Relaxed structures: F-43m CdS(110) on Fm-3m KH(110)

1 cell of CdS(110) on 1 of KH(110), with [1-10] along [1-10]; the film is strained by −4.1% and −4.1% in the plane and +4.6% along its normal. The learned potential PET-MAD placed the film on the substrate, for up to three pairs of terminations. DFT then relaxed up to 6 Å on each side of the interface, with the rest of the substrate held and the rest of the film rigid, and the same atoms of each slab alone.

The interface (11 Cd, 10 H, 10 K and 11 S atoms), relaxed in r2SCAN+rVV10:
42
Lattice="3.9764 0 0 0 5.6235 0 0 0 56" pbc="T T F"
K 1.989 2.812 7.331
H 1.992 0.001 7.464
H 3.97 2.812 9.204
K 0.01 0.006 9.293
H 1.988 0 11.325
K 1.974 2.811 11.267
K 0 0 13.257
H 0 2.812 13.257
H 1.988 0 15.245
K 1.988 2.812 15.245
K 0 0 17.234
H 0 2.812 17.234
H 1.988 0 19.222
K 1.988 2.812 19.222
K 0.008 5.619 21.123
H 0 2.808 21.265
H 1.989 0.027 22.99
K 1.987 2.824 23.277
K 0.003 0.071 24.857
H 3.976 3.218 25.09
S 1.989 1.156 26.842
Cd 0.003 2.726 26.871
S 3.973 4.031 28.989
Cd 1.984 5.58 29.014
S 1.984 1.217 31.177
Cd 3.973 2.745 31.154
S 3.964 4.017 33.323
Cd 1.976 5.544 33.325
S 1.976 1.205 35.49
Cd 3.964 2.732 35.492
S 3.964 4.017 37.657
Cd 1.976 5.544 37.658
S 1.976 1.205 39.824
Cd 3.964 2.732 39.825
S 3.964 4.017 41.991
Cd 1.976 5.544 41.992
Cd 3.965 2.687 44.102
S 1.976 1.159 44.189
S 3.965 4.025 46.235
Cd 1.977 5.55 46.439
Cd 3.965 2.301 47.983
S 1.977 1.062 48.669

The strained slab of F-43m CdS(110) alone (11 Cd and 11 S atoms), relaxed in r2SCAN+rVV10:
22
Lattice="3.9764 0 0 0 5.6235 0 0 0 35.84" pbc="T T F"
S 1.973 1.056 6.91
Cd 3.962 2.297 7.594
Cd 1.973 5.546 9.138
S 3.961 4.021 9.343
S 1.976 1.156 11.385
Cd 3.964 2.684 11.473
S 3.964 4.017 13.585
Cd 1.976 5.544 13.586
S 1.976 1.205 15.752
Cd 3.964 2.732 15.753
S 3.964 4.017 17.919
Cd 1.976 5.544 17.92
S 1.976 1.205 20.086
Cd 3.964 2.732 20.087
S 3.964 4.017 22.253
Cd 1.976 5.544 22.254
Cd 3.965 2.687 24.364
S 1.976 1.159 24.451
S 3.965 4.025 26.497
Cd 1.977 5.55 26.7
Cd 3.965 2.301 28.245
S 1.977 1.062 28.93
